Relaxed point defects in Si2Se (Cmcm)

Each is one defect in a periodic cell, named by the atoms that it adds and removes. Nearby atoms may have rearranged, and its site needn't be the most stable one. Unless it was free, the lattice is the bulk crystal's, which may come from another functional.

One interstitial Al atom (AlSe18Si36, charge +2, atomic moments summing to 0.4 μB), relaxed in r2SCAN+rVV10:
55
Lattice="0 0 10.8172 -5.8629 -9.7253 0 5.8629 -9.7253 0" pbc="T T T"
Si 0.033 -18.754 0.888
Al -1.955 -14.357 0.899
Se 0.167 -13.175 0.893
Si -1.954 -8.998 0.895
Si 1.924 -9.028 0.906
Si 3.91 -7.776 0.897
Si -3.903 -7.669 0.902
Si -0.003 -7.67 0.903
Se -1.954 -3.516 0.898
Se 1.788 -3.45 0.903
Se -1.847 -16.002 2.656
Se 2.008 -15.936 2.699
Si 3.903 -11.791 2.719
Si -1.961 -10.424 2.705
Si 1.974 -10.432 2.727
Se 0.03 -6.21 2.701
Si -0.037 -0.698 2.72
Si -3.927 -11.712 2.809
Si 0.003 -11.72 2.812
Si 0.015 -18.726 4.543
Se 0.005 -13.277 4.499
Si -1.962 -9.002 4.527
Si 1.915 -9.01 4.546
Si -3.908 -7.66 4.509
Si -0.013 -7.662 4.509
Se 1.974 -3.555 4.49
Se -1.947 -3.529 4.502
Si 3.89 -7.769 4.735
Se 1.968 -15.923 6.303
Se -1.954 -15.844 6.307
Si -3.892 -11.821 6.298
Si -0.014 -11.821 6.316
Si 3.909 -11.794 6.306
Si -1.952 -10.474 6.308
Si 1.932 -10.497 6.313
Se -0.012 -6.2 6.303
Si 0.024 -0.772 6.299
Si 3.93 -7.77 7.878
Si 0.042 -18.736 8.067
Se -0.017 -13.283 8.121
Si -1.945 -9.001 8.088
Si 1.942 -9.002 8.069
Si -3.894 -7.66 8.098
Si 0.002 -7.661 8.098
Se 1.949 -3.554 8.113
Se -1.962 -3.531 8.108
Si -3.913 -11.721 9.8
Si 0.021 -11.715 9.803
Se 1.929 -15.943 9.915
Si 3.914 -11.793 9.893
Si -1.946 -10.428 9.906
Si 1.995 -10.425 9.892
Se -0.049 -6.222 9.916
Si -0.02 -0.708 9.885
Se -2.056 -16 9.957
